Relaxed structures from a DFT study of AlMe2(OiPr) adsorbed on bare Ir(111)

They can include metastable forms and reference structures, such as a clean host or a free molecule. Learned potentials proposed many of the starting structures, and made any amorphous part.

A slab (AlC5H13Ir64O), relaxed in r2SCAN+rVV10 with the first 32 atoms held:
84
Lattice="10.8437 0 0 -5.4218 9.3909 0 0 0 31" pbc="T T F"
Ir 0 1.565 5
Ir 2.711 1.565 5
Ir 5.422 1.565 5
Ir 8.133 1.565 5
Ir -1.355 3.913 5
Ir 1.355 3.913 5
Ir 4.066 3.913 5
Ir 6.777 3.913 5
Ir -2.711 6.261 5
Ir 0 6.261 5
Ir 2.711 6.261 5
Ir 5.422 6.261 5
Ir -4.066 8.608 5
Ir -1.355 8.608 5
Ir 1.355 8.608 5
Ir 4.066 8.608 5
Ir 1.355 0.783 7.213
Ir 4.066 0.783 7.213
Ir 6.777 0.783 7.213
Ir 9.488 0.783 7.213
Ir 0 3.13 7.213
Ir 2.711 3.13 7.213
Ir 5.422 3.13 7.213
Ir 8.133 3.13 7.213
Ir -1.355 5.478 7.213
Ir 1.355 5.478 7.213
Ir 4.066 5.478 7.213
Ir 6.777 5.478 7.213
Ir -2.711 7.826 7.213
Ir 0 7.826 7.213
Ir 2.711 7.826 7.213
Ir 5.422 7.826 7.213
Ir 0.011 0.015 9.412
Ir 2.706 0.018 9.417
Ir -1.332 2.336 9.417
Ir 1.35 2.345 9.437
Ir 4.054 2.338 9.411
Ir 6.787 2.342 9.387
Ir -2.697 4.684 9.393
Ir -0.002 4.683 9.376
Ir 2.717 4.682 9.38
Ir 5.425 4.686 9.384
Ir -4.061 7.045 9.387
Ir -1.35 7.037 9.386
Ir 1.36 7.036 9.386
Ir 4.073 7.04 9.39
Ir 0.003 9.387 9.388
Ir 2.722 9.388 9.383
Ir 4.055 8.58 11.546
Ir 2.762 1.529 11.629
Ir 5.448 1.56 11.557
Ir 8.116 1.559 11.552
Ir -1.363 3.928 11.564
Ir 4.082 3.934 11.553
Ir 6.778 3.911 11.562
Ir 1.361 3.963 11.583
Ir -2.711 6.252 11.562
Ir 0.007 6.259 11.558
Ir 2.711 6.252 11.562
Ir 5.426 6.252 11.563
Ir -4.055 8.566 11.553
Ir -1.341 8.578 11.556
Ir 1.361 8.598 11.558
Ir -0.037 1.532 11.778
Al 1.261 2.715 13.714
O 2.72 1.672 13.765
H 9.96 0.118 13.874
C -0.372 1.086 13.868
H 4.758 1.557 13.891
H -1.648 8.702 14.237
H 9.805 1.795 14.364
H 0.503 0.881 14.511
C 3.891 1.436 14.57
C 3.859 0.013 15.076
H 4.019 3.484 15.228
H -0.198 4.2 15.15
C 0.781 3.737 15.305
H 1.497 4.545 15.476
H -0.644 9.171 15.618
C 3.99 2.481 15.659
H -2.416 9.248 15.742
H 4.907 2.326 16.229
H 0.729 3.128 16.212
H 3.143 2.415 16.346

A slab (AlC5H13Ir64O), relaxed in r2SCAN+rVV10 with the first 32 atoms held:
84
Lattice="10.8437 0 0 -5.4218 9.3909 0 0 0 31" pbc="T T F"
Ir 0 1.565 5
Ir 2.711 1.565 5
Ir 5.422 1.565 5
Ir 8.133 1.565 5
Ir -1.355 3.913 5
Ir 1.355 3.913 5
Ir 4.066 3.913 5
Ir 6.777 3.913 5
Ir -2.711 6.261 5
Ir 0 6.261 5
Ir 2.711 6.261 5
Ir 5.422 6.261 5
Ir -4.066 8.608 5
Ir -1.355 8.608 5
Ir 1.355 8.608 5
Ir 4.066 8.608 5
Ir 1.355 0.783 7.213
Ir 4.066 0.783 7.213
Ir 6.777 0.783 7.213
Ir 9.488 0.783 7.213
Ir 0 3.13 7.213
Ir 2.711 3.13 7.213
Ir 5.422 3.13 7.213
Ir 8.133 3.13 7.213
Ir -1.355 5.478 7.213
Ir 1.355 5.478 7.213
Ir 4.066 5.478 7.213
Ir 6.777 5.478 7.213
Ir -2.711 7.826 7.213
Ir 0 7.826 7.213
Ir 2.711 7.826 7.213
Ir 5.422 7.826 7.213
Ir 2.722 0.015 9.411
Ir 5.421 0.003 9.379
Ir -1.353 2.346 9.386
Ir 1.384 2.342 9.419
Ir 4.078 2.356 9.439
Ir 6.779 2.354 9.374
Ir 0.01 4.691 9.389
Ir 2.728 4.679 9.411
Ir 5.412 4.68 9.414
Ir 8.127 4.687 9.392
Ir -1.352 7.046 9.384
Ir 1.362 7.039 9.394
Ir 4.072 7.034 9.385
Ir 6.779 7.037 9.383
Ir -5.415 9.389 9.386
Ir 2.715 9.389 9.386
Ir 2.703 6.287 11.548
Ir 5.434 6.276 11.55
Ir 2.668 1.545 11.62
Ir 5.472 1.533 11.586
Ir -0.025 1.563 11.555
Ir 8.137 1.561 11.561
Ir -1.361 3.915 11.562
Ir 1.317 3.927 11.556
Ir 6.799 3.912 11.565
Ir -2.709 6.259 11.561
Ir -0.006 6.261 11.563
Ir -4.073 8.591 11.559
Ir -1.335 8.58 11.554
Ir 1.358 8.614 11.56
Ir 4.069 8.608 11.557
Ir 4.061 3.962 11.775
Al 4.436 2.248 13.713
O 2.798 1.512 13.762
H -3.777 9.213 13.826
C 3.821 4.479 13.862
H 3.235 5.404 13.871
H 4.766 4.705 14.362
C 2.064 0.555 14.547
H 0.296 1.777 14.484
H 3.206 3.818 14.499
H -1.629 8.716 14.915
C 0.918 1.268 15.227
H 6.419 2.811 15.181
C 5.547 2.163 15.313
H 5.921 1.148 15.469
C -2.429 9.202 15.48
H 0.292 0.554 15.767
H 1.294 2.011 15.935
H -2.987 8.429 16.011
H 3.437 0.484 16.216
H 5.023 2.48 16.22

A slab (AlC5H13Ir64O), relaxed in r2SCAN+rVV10 with the first 32 atoms held:
84
Lattice="10.8437 0 0 -5.4218 9.3909 0 0 0 31" pbc="T T F"
Ir 0 1.565 5
Ir 2.711 1.565 5
Ir 5.422 1.565 5
Ir 8.133 1.565 5
Ir -1.355 3.913 5
Ir 1.355 3.913 5
Ir 4.066 3.913 5
Ir 6.777 3.913 5
Ir -2.711 6.261 5
Ir 0 6.261 5
Ir 2.711 6.261 5
Ir 5.422 6.261 5
Ir -4.066 8.608 5
Ir -1.355 8.608 5
Ir 1.355 8.608 5
Ir 4.066 8.608 5
Ir 1.355 0.783 7.213
Ir 4.066 0.783 7.213
Ir 6.777 0.783 7.213
Ir 9.488 0.783 7.213
Ir 0 3.13 7.213
Ir 2.711 3.13 7.213
Ir 5.422 3.13 7.213
Ir 8.133 3.13 7.213
Ir -1.355 5.478 7.213
Ir 1.355 5.478 7.213
Ir 4.066 5.478 7.213
Ir 6.777 5.478 7.213
Ir -2.711 7.826 7.213
Ir 0 7.826 7.213
Ir 2.711 7.826 7.213
Ir 5.422 7.826 7.213
Ir -1.35 2.347 9.384
Ir 4.074 2.339 9.36
Ir 1.365 2.355 9.387
Ir 6.78 2.354 9.387
Ir 0.016 4.695 9.39
Ir 2.726 4.712 9.416
Ir 5.419 4.713 9.416
Ir 8.128 4.696 9.389
Ir -1.351 7.039 9.391
Ir 1.374 7.034 9.408
Ir 6.768 7.032 9.405
Ir -2.707 9.389 9.386
Ir 0.009 9.388 9.389
Ir 2.72 9.38 9.386
Ir 5.425 9.381 9.383
Ir 4.071 7.025 9.451
Ir -4.055 8.635 11.543
Ir 0.006 1.571 11.56
Ir 2.719 1.568 11.556
Ir 5.42 1.567 11.557
Ir 8.137 1.572 11.556
Ir -1.352 3.911 11.561
Ir 1.338 3.903 11.565
Ir 4.069 3.864 11.55
Ir 6.801 3.897 11.568
Ir -2.688 6.261 11.553
Ir -0.023 6.259 11.55
Ir -1.355 8.617 11.562
Ir 1.351 8.636 11.551
Ir 4.067 8.658 11.556
Ir 2.67 6.284 11.769
Ir 5.468 6.288 11.761
Al 4.089 5.179 13.588
C 2.374 6.597 13.916
C 5.773 6.608 13.903
H 6.183 7.618 13.942
H 1.289 6.583 14.022
H 2.741 7.586 14.192
H 4.924 2.459 14.319
H 6.504 5.918 14.324
H 2.46 2.325 14.432
H 4.945 6.696 14.64
H 2.659 5.903 14.739
O 4.197 4.265 15.019
C 4.402 2.867 15.204
C 3.064 2.164 15.331
H 3.2 1.088 15.459
H 2.511 2.555 16.191
H 6.241 3.178 16.286
C 5.286 2.666 16.42
H 5.483 1.604 16.58
H 4.799 3.07 17.31

A slab (AlC5H13Ir64O), relaxed in r2SCAN+rVV10 with the first 32 atoms held:
84
Lattice="10.8437 0 0 -5.4218 9.3909 0 0 0 31" pbc="T T F"
Ir 0 1.565 5
Ir 2.711 1.565 5
Ir 5.422 1.565 5
Ir 8.133 1.565 5
Ir -1.355 3.913 5
Ir 1.355 3.913 5
Ir 4.066 3.913 5
Ir 6.777 3.913 5
Ir -2.711 6.261 5
Ir 0 6.261 5
Ir 2.711 6.261 5
Ir 5.422 6.261 5
Ir -4.066 8.608 5
Ir -1.355 8.608 5
Ir 1.355 8.608 5
Ir 4.066 8.608 5
Ir 1.355 0.783 7.213
Ir 4.066 0.783 7.213
Ir 6.777 0.783 7.213
Ir 9.488 0.783 7.213
Ir 0 3.13 7.213
Ir 2.711 3.13 7.213
Ir 5.422 3.13 7.213
Ir 8.133 3.13 7.213
Ir -1.355 5.478 7.213
Ir 1.355 5.478 7.213
Ir 4.066 5.478 7.213
Ir 6.777 5.478 7.213
Ir -2.711 7.826 7.213
Ir 0 7.826 7.213
Ir 2.711 7.826 7.213
Ir 5.422 7.826 7.213
Ir 1.361 2.344 9.389
Ir 4.071 2.34 9.385
Ir 6.783 2.345 9.39
Ir -1.35 2.35 9.387
Ir -2.7 4.711 9.41
Ir -0.006 4.714 9.417
Ir 2.713 4.692 9.387
Ir 5.433 4.693 9.382
Ir -4.044 7.033 9.414
Ir -1.36 7.038 9.442
Ir 1.342 7.034 9.414
Ir 4.074 7.038 9.386
Ir -5.408 9.38 9.39
Ir -2.713 9.378 9.376
Ir 0.005 9.377 9.378
Ir 2.713 9.381 9.384
Ir 6.767 3.882 11.544
Ir 5.401 6.256 11.547
Ir -0.002 1.557 11.561
Ir 2.718 1.563 11.557
Ir 5.421 1.555 11.561
Ir 8.136 1.557 11.564
Ir -1.348 3.873 11.553
Ir 1.371 3.883 11.559
Ir 4.075 3.901 11.556
Ir 2.741 6.255 11.554
Ir -4.076 8.625 11.564
Ir 1.37 8.629 11.55
Ir 4.067 8.609 11.559
Ir -1.351 8.658 11.582
Ir 0.058 6.224 11.651
Ir -2.76 6.225 11.771
Al -1.531 7.44 13.713
O -0.08 6.405 13.79
H 7.17 4.826 13.859
C -3.15 5.788 13.856
H 1.382 4.054 14.02
H 2.677 6.225 14.007
H 7.022 6.503 14.339
H -2.288 5.583 14.515
H -0.201 3.964 14.813
H 2.016 7.659 14.815
C 0.793 4.412 14.878
C 0.725 5.923 14.882
C 2.091 6.572 14.873
H -2.893 8.927 15.262
C -1.936 8.407 15.358
H -1.174 9.17 15.542
H 1.288 4.052 15.782
H 0.184 6.253 15.78
H 2.648 6.297 15.771
H -1.991 7.761 16.24

A slab (AlC5H13Ir64O), relaxed in r2SCAN+rVV10 with the first 32 atoms held:
84
Lattice="10.8437 0 0 -5.4218 9.3909 0 0 0 31" pbc="T T F"
Ir 0 1.565 5
Ir 2.711 1.565 5
Ir 5.422 1.565 5
Ir 8.133 1.565 5
Ir -1.355 3.913 5
Ir 1.355 3.913 5
Ir 4.066 3.913 5
Ir 6.777 3.913 5
Ir -2.711 6.261 5
Ir 0 6.261 5
Ir 2.711 6.261 5
Ir 5.422 6.261 5
Ir -4.066 8.608 5
Ir -1.355 8.608 5
Ir 1.355 8.608 5
Ir 4.066 8.608 5
Ir 1.355 0.783 7.213
Ir 4.066 0.783 7.213
Ir 6.777 0.783 7.213
Ir 9.488 0.783 7.213
Ir 0 3.13 7.213
Ir 2.711 3.13 7.213
Ir 5.422 3.13 7.213
Ir 8.133 3.13 7.213
Ir -1.355 5.478 7.213
Ir 1.355 5.478 7.213
Ir 4.066 5.478 7.213
Ir 6.777 5.478 7.213
Ir -2.711 7.826 7.213
Ir 0 7.826 7.213
Ir 2.711 7.826 7.213
Ir 5.422 7.826 7.213
Ir 2.72 0.004 9.395
Ir 5.433 0.013 9.417
Ir 8.128 0 9.396
Ir -1.35 2.343 9.384
Ir 1.379 2.332 9.425
Ir 6.773 2.33 9.423
Ir 4.082 2.351 9.393
Ir 0.001 4.683 9.385
Ir 2.715 4.692 9.382
Ir 5.433 4.684 9.384
Ir 8.134 4.678 9.389
Ir -4.062 7.041 9.383
Ir -1.348 7.047 9.381
Ir 4.067 7.048 9.387
Ir 1.358 7.052 9.399
Ir -5.416 9.388 9.386
Ir 4.054 3.973 11.54
Ir -1.359 8.548 11.543
Ir -0.011 1.558 11.563
Ir 2.7 1.573 11.621
Ir 8.159 1.562 11.601
Ir -1.346 3.915 11.563
Ir 1.344 3.929 11.562
Ir 6.774 3.938 11.579
Ir -0.007 6.247 11.555
Ir -2.714 6.253 11.56
Ir 2.711 6.258 11.555
Ir 5.428 6.268 11.557
Ir -4.072 8.592 11.557
Ir 1.366 8.585 11.596
Ir 4.084 8.607 11.559
Ir 5.37 1.575 11.751
H 2.941 1.544 13.425
H 1.483 8.542 13.436
C 4.135 1.595 13.478
Al 6.976 2.052 13.758
H 4.31 0.717 14.1
H 4.235 2.514 14.063
H 6.524 4.575 14.387
H 3.77 8.817 14.357
H 3.132 7.181 14.63
C 1.633 8.743 14.617
O 6.924 0.684 14.846
C 6.927 3.676 14.859
C 3.027 8.231 14.907
H -0.454 8.253 14.909
H 0.636 6.863 14.96
H 7.948 3.911 15.175
C 0.528 7.913 15.238
H 6.334 3.464 15.756
H 3.225 8.344 15.977
H 0.584 8.004 16.326

The free adsorbate (AlC5H13O), relaxed in r2SCAN+rVV10:
20
AlC5H13O
Al 0.725 1.083 -0.374
C 0.91 2.722 -1.398
H 1.882 2.774 -1.899
H 0.86 3.602 -0.749
H 0.136 2.827 -2.159
C 1.986 0.547 1.014
H 2.711 1.333 1.24
H 2.554 -0.338 0.711
H 1.485 0.282 1.949
C -2.158 -0.802 0.812
C -1.251 -1.067 -0.379
C -0.243 -2.168 -0.085
O -0.614 0.127 -0.772
H -2.726 -1.695 1.08
H -2.859 0 0.583
H -1.561 -0.504 1.679
H -1.876 -1.386 -1.224
H 0.414 -2.323 -0.942
H 0.371 -1.903 0.779
H -0.749 -3.11 0.133

A slab (AlC5H13Ir64O), relaxed in rev-vdW-DF2 with the first 32 atoms held:
84
Lattice="10.9141 0 0 -5.4571 9.4519 0 0 0 31.2015" pbc="T T F"
Ir 0 1.575 5.032
Ir 2.729 1.575 5.032
Ir 5.457 1.575 5.032
Ir 8.186 1.575 5.032
Ir -1.364 3.938 5.032
Ir 1.364 3.938 5.032
Ir 4.092 3.938 5.032
Ir 6.821 3.938 5.032
Ir -2.729 6.302 5.032
Ir 0 6.302 5.032
Ir 2.729 6.302 5.032
Ir 5.457 6.302 5.032
Ir -4.092 8.664 5.032
Ir -1.364 8.664 5.032
Ir 1.364 8.664 5.032
Ir 4.092 8.664 5.032
Ir 1.364 0.788 7.26
Ir 4.092 0.788 7.26
Ir 6.821 0.788 7.26
Ir 9.55 0.788 7.26
Ir 0 3.15 7.26
Ir 2.729 3.15 7.26
Ir 5.457 3.15 7.26
Ir 8.186 3.15 7.26
Ir -1.364 5.514 7.26
Ir 1.364 5.514 7.26
Ir 4.092 5.514 7.26
Ir 6.821 5.514 7.26
Ir -2.729 7.877 7.26
Ir 0 7.877 7.26
Ir 2.729 7.877 7.26
Ir 5.457 7.877 7.26
Ir 0.005 -0.001 9.446
Ir 5.456 0.003 9.44
Ir -1.362 2.362 9.447
Ir 6.823 2.37 9.436
Ir 0.009 4.722 9.449
Ir -1.362 7.092 9.444
Ir 4.098 7.081 9.445
Ir 6.822 7.083 9.443
Ir 2.731 9.451 9.447
Ir 2.738 0.016 9.472
Ir 1.392 2.357 9.479
Ir 4.103 2.373 9.5
Ir 2.744 4.711 9.472
Ir 5.446 4.71 9.476
Ir 8.18 4.719 9.453
Ir 1.37 7.085 9.454
Ir -0.026 1.574 11.63
Ir 8.189 1.572 11.636
Ir -1.371 3.941 11.637
Ir 6.841 3.939 11.642
Ir 1.324 3.953 11.632
Ir -2.727 6.301 11.636
Ir -0.007 6.303 11.638
Ir 2.718 6.329 11.623
Ir 5.47 6.318 11.625
Ir -4.1 8.647 11.634
Ir -1.346 8.637 11.63
Ir 1.365 8.67 11.636
Ir 4.094 8.665 11.633
Ir 5.506 1.544 11.658
Ir 2.684 1.555 11.696
Ir 4.086 3.99 11.851
Al 4.49 2.258 13.803
O 2.838 1.525 13.856
C 3.82 4.536 13.936
H 3.241 5.477 13.936
H -3.788 9.289 13.958
H 4.769 4.756 14.447
H 0.302 1.832 14.506
H 3.188 3.869 14.559
C 2.072 0.601 14.666
H -1.664 8.824 15.14
C 0.908 1.347 15.289
H 6.459 2.892 15.286
C 5.59 2.23 15.424
H 5.975 1.214 15.604
C -2.484 9.343 15.66
H 0.26 0.652 15.842
H 1.269 2.122 15.983
H -3.068 8.591 16.21
H 5.042 2.559 16.321
H 3.401 0.596 16.39

A slab (AlC5H13Ir64O), relaxed in vdW-DF2 with the first 32 atoms held:
84
Lattice="11.2731 0 0 -5.6365 9.7628 0 0 0 32.2276" pbc="T T F"
Ir 0 1.627 5.198
Ir 2.818 1.627 5.198
Ir 5.637 1.627 5.198
Ir 8.455 1.627 5.198
Ir -1.409 4.068 5.198
Ir 1.409 4.068 5.198
Ir 4.227 4.068 5.198
Ir 7.045 4.068 5.198
Ir -2.818 6.509 5.198
Ir 0 6.509 5.198
Ir 2.818 6.509 5.198
Ir 5.637 6.509 5.198
Ir -4.227 8.949 5.198
Ir -1.409 8.949 5.198
Ir 1.409 8.949 5.198
Ir 4.227 8.949 5.198
Ir 1.409 0.814 7.499
Ir 4.227 0.814 7.499
Ir 7.045 0.814 7.499
Ir 9.864 0.814 7.499
Ir 0 3.254 7.499
Ir 2.818 3.254 7.499
Ir 5.637 3.254 7.499
Ir 8.455 3.254 7.499
Ir -1.409 5.695 7.499
Ir 1.409 5.695 7.499
Ir 4.227 5.695 7.499
Ir 7.045 5.695 7.499
Ir -2.818 8.136 7.499
Ir 0 8.136 7.499
Ir 2.818 8.136 7.499
Ir 5.637 8.136 7.499
Ir 0.002 0.001 9.748
Ir 5.63 0.013 9.749
Ir 8.453 0.002 9.75
Ir 7.042 2.451 9.737
Ir -1.41 7.329 9.748
Ir 4.23 7.311 9.75
Ir 7.043 7.314 9.746
Ir 2.827 0.024 9.784
Ir -1.41 2.442 9.753
Ir 1.446 2.437 9.798
Ir 4.239 2.46 9.816
Ir 0.01 4.877 9.755
Ir 2.836 4.866 9.777
Ir 5.619 4.861 9.781
Ir 8.443 4.875 9.759
Ir 1.413 7.32 9.761
Ir -0.035 1.625 12.008
Ir 8.454 1.625 12.018
Ir -1.419 4.072 12.018
Ir 1.372 4.087 12.018
Ir 7.06 4.071 12.022
Ir -2.817 6.509 12.015
Ir -0.01 6.51 12.019
Ir 2.805 6.539 11.997
Ir 5.643 6.524 12.004
Ir -4.242 8.922 12.008
Ir -1.393 8.913 12.006
Ir 1.406 8.96 12.017
Ir 4.226 8.954 12.011
Ir 2.758 1.605 12.087
Ir 5.686 1.601 12.06
Ir 4.231 4.142 12.378
O 3.029 1.564 14.322
Al 4.694 2.248 14.261
C 3.957 4.769 14.475
H 3.46 5.741 14.46
H 1.435 0.305 14.661
H 4.914 4.897 14.98
H 3.3 4.109 15.05
C 2.147 0.862 15.277
H 0.842 2.587 15.454
H -2.132 8.94 15.464
H 6.585 2.975 15.836
C 5.732 2.298 15.936
C 1.391 1.904 16.106
C -2.675 9.632 16.113
H 6.127 1.302 16.158
H 2.081 2.484 16.726
H -3.348 9.048 16.745
H 3.676 0.384 16.76
H 0.673 1.408 16.765
H 5.132 2.624 16.791
